Relaxed structures from a DFT study of these cases:
- a Si dangling bond (backed by three Si) with added F near the interface of Si2N2O on Si(001)
- a Si dangling bond (backed by three Si) near the interface of Si2N2O on Si(001)

They can include metastable forms and reference structures, such as a clean host or a free molecule. Learned potentials proposed many of the starting structures, and made any amorphous part.

A periodic cell (FH8N50O25Si161, net moment 1 μB), relaxed in HSE06:
245
Lattice="11.5491 0 0 0 11.5491 0 -0.0578 0.2343 28.0609" pbc="T T T"
O 7.34 7.486 0.094
N 11.315 0.225 0.164
N 3.494 3.323 0.364
Si 9.484 3.908 0.717
Si 6.536 11.493 0.669
Si 1.367 0.329 0.889
Si 5.092 3.691 0.924
Si 5.878 7.63 0.855
Si 1.35 7.758 0.906
Si 9.692 0.098 0.974
Si 10.463 7.802 1.007
Si 2.07 4.014 1.137
Si 1.877 9.802 2.035
Si 5.811 1.809 2.107
Si 9.606 5.862 2.082
Si 5.95 9.647 2.088
Si 9.512 2.058 2.245
Si 5.577 5.705 2.175
Si 9.74 9.677 2.252
Si 1.661 2.081 2.408
Si 1.908 5.974 2.363
Si 7.626 5.809 3.442
Si 3.886 9.758 3.364
Si 3.803 1.921 3.471
Si 7.612 1.986 3.594
Si 11.455 5.761 3.587
Si 7.764 9.617 3.571
Si 0.075 9.745 3.613
Si 11.341 2.048 3.731
Si 3.821 5.921 3.677
Si 3.817 0.051 4.863
Si 3.828 3.877 4.862
Si 7.673 3.936 4.889
Si 7.661 7.7 4.912
Si 11.502 7.751 4.892
Si 3.859 7.89 4.891
Si 7.675 11.574 4.918
Si 11.48 0.083 4.993
Si 11.473 3.944 5.049
Si 1.904 0.099 6.244
Si 5.748 3.935 6.232
Si 1.904 7.755 6.214
Si 5.716 0.062 6.273
Si 1.928 3.891 6.271
Si 9.538 3.935 6.335
Si 9.579 7.744 6.292
Si 5.737 7.8 6.31
Si 9.553 11.596 6.335
Si 1.857 9.695 7.513
Si 5.768 2.022 7.605
Si 1.938 5.828 7.608
Si 5.744 5.826 7.629
Si 1.922 1.992 7.653
Si 9.581 1.997 7.665
Si 9.588 5.836 7.689
Si 5.737 9.718 7.677
Si 9.537 9.671 7.67
Si 7.661 2.009 9.016
Si 11.528 2.004 8.999
Si 3.86 2.057 8.985
Si 0.011 5.799 8.983
Si 3.836 5.786 9
Si 7.655 5.832 9.028
Si 11.506 9.691 8.98
Si 7.622 9.722 9.075
Si 3.559 9.722 9.192
F 2.126 9.738 10.179
Si 0.026 7.721 10.313
Si 3.907 7.669 10.348
Si -0.004 0.098 10.358
Si 7.683 0.126 10.417
Si 3.918 0.216 10.391
Si 0.004 3.9 10.399
Si 3.82 3.908 10.429
Si 7.67 3.903 10.418
Si 7.673 7.758 10.367
Si 9.643 7.727 11.635
Si 9.638 0.113 11.728
Si 1.939 0.188 11.744
Si 1.95 7.74 11.71
Si 5.77 7.71 11.734
Si 5.775 0.152 11.802
Si 1.897 3.898 11.828
Si 5.744 3.883 11.799
Si 9.623 3.895 11.767
Si 9.647 9.658 12.946
Si 1.926 9.746 12.975
Si 5.704 9.68 12.99
Si 5.769 5.806 13.138
Si 1.931 5.863 13.13
Si 9.588 5.862 13.063
Si 9.669 1.985 13.185
Si 1.895 2.006 13.28
Si 5.741 2.026 13.281
Si 7.684 9.546 14.2
Si 0.016 9.83 14.291
Si 11.5 5.991 14.401
Si 3.787 9.7 14.356
Si 7.753 1.949 14.545
Si 3.862 5.799 14.519
Si 7.698 5.774 14.483
Si -0.026 2.046 14.705
Si 3.798 1.992 14.72
Si 7.67 11.366 15.595
Si 3.785 7.804 15.729
Si 7.609 7.757 15.732
Si -0.016 8 15.675
Si 7.835 3.893 15.921
Si 0.001 4.192 15.863
Si 3.81 11.444 15.921
Si 11.445 11.495 15.951
Si 3.818 4.006 16.094
Si 9.56 8.228 16.915
Si 5.858 10.688 16.9
Si 1.859 7.867 17.089
Si 5.662 8.173 17.064
Si 5.904 3.667 17.236
Si 9.373 11.121 17.171
Si 9.741 4.428 17.334
Si 1.806 4.645 17.333
Si 1.837 11.104 17.266
O 9.29 1.004 18.01
N 1.694 6.304 18.033
N 1.911 9.446 17.986
N 9.109 9.594 18.054
N 6.089 2.192 18.267
H 10.072 3.362 18.302
O 5.336 7.256 18.427
O 1.507 3.499 18.489
Si 9.773 6.59 18.467
N 1.944 0.657 18.613
N 6.311 4.686 18.633
Si 6.162 0.495 18.729
N 8.266 7.162 19.094
Si 1.737 2.205 19.425
Si 5.507 5.972 19.426
Si 8.851 1.457 19.491
Si 6.644 3.256 19.513
Si 8.307 8.856 19.477
N 11.026 7.046 19.645
N 4.865 11.213 19.605
Si 3.324 0.341 19.716
Si 1.119 6.556 19.683
Si 1.664 9.453 19.689
N 7.499 0.481 19.88
H 7.91 6.685 19.915
O 6.825 9.395 19.933
N 3.377 2.049 19.975
N 8.246 3.014 19.97
N 4.113 5.131 20
O 0.09 9.653 20.039
N 2.111 7.907 20.342
O 10.125 1.169 20.448
N 2.535 10.622 20.613
Si 4.121 3.414 20.664
Si 10.852 8.4 20.721
O 5.712 3.118 20.85
N 1.345 5.311 20.783
O 6.268 6.474 20.832
Si 5.52 10.016 20.751
N 0.81 2.49 20.936
N 9.235 8.796 20.94
Si 3.001 5.473 21.242
N 4.732 8.595 21.435
Si 7.494 0.338 21.594
Si 10.848 2.066 21.591
Si 8.438 3.26 21.683
O 10.047 3.491 21.786
Si 1.343 3.899 21.787
Si 3.081 8.133 21.805
N 3.06 3.88 21.879
N 6.027 11.14 21.993
H 7.699 4.432 22.128
Si 5.907 7.452 22.106
O -0.032 8.181 22.189
Si 2.423 10.774 22.286
N 8.71 10.977 22.341
N 8.042 1.768 22.489
N 3.065 6.584 22.512
Si 8.684 9.294 22.478
N 7.168 8.477 22.741
O 3.612 11.72 22.739
O 1.081 11.431 22.84
N 2.585 9.253 22.989
Si 5.132 0.324 23.227
N 10.753 1.419 23.211
Si 9.14 0.716 23.405
N 5.164 2.033 23.396
H 6.037 2.538 23.412
N 0.799 4.26 23.434
N 5.379 6.392 23.47
H 6.779 8.829 23.614
Si 11.089 8.069 23.746
Si 0.811 1.088 23.888
O 7.942 6.055 23.869
N 9.73 9.126 23.912
N 2.191 2.134 23.962
Si 3.772 5.976 23.989
N 10.523 6.496 23.95
Si 3.862 2.608 24.302
N 3.487 4.319 24.444
Si 11.309 5.096 24.421
Si 6.523 5.975 24.616
Si 2.178 9.349 24.642
Si 1.881 3.688 24.675
Si 9.201 5.939 24.831
N 0.867 8.206 24.845
N 5.404 11.354 24.823
H 1.746 10.682 24.94
N 8.524 11.573 24.904
N 9.868 4.353 25.022
H 5.18 10.419 25.133
O 6.543 4.481 25.241
Si 9.203 10.039 25.275
O 0.557 0.712 25.448
N 3.199 6.793 25.403
O 3.432 9.302 25.744
O 6.432 7.124 25.771
N 0.681 5.513 25.863
Si 1.505 6.975 25.869
N 4.116 2.076 25.97
Si 5.411 0.98 26.067
N 6.858 1.956 26.14
O 8.082 9.192 26.106
O 8.905 6.684 26.245
N 9.787 1.74 26.326
N 1.625 3.233 26.339
O 10.406 10.492 26.279
Si 8.251 0.982 26.366
Si 9.755 3.433 26.448
Si 10.968 0.477 26.538
Si 6.871 3.621 26.6
Si 7.695 7.711 26.601
Si 3.532 7.947 26.65
Si 2.931 2.428 27.147
Si 0.791 4.411 27.256
N 8.365 3.879 27.366
N 1.972 7.662 27.39
O 5.441 11.672 27.461
O 5.78 4.218 27.589
N 10.779 3.986 27.699
O 4.696 8.018 27.731
H 10 8.172 27.657
O 2.394 1.01 27.793
N 8.133 0.291 28
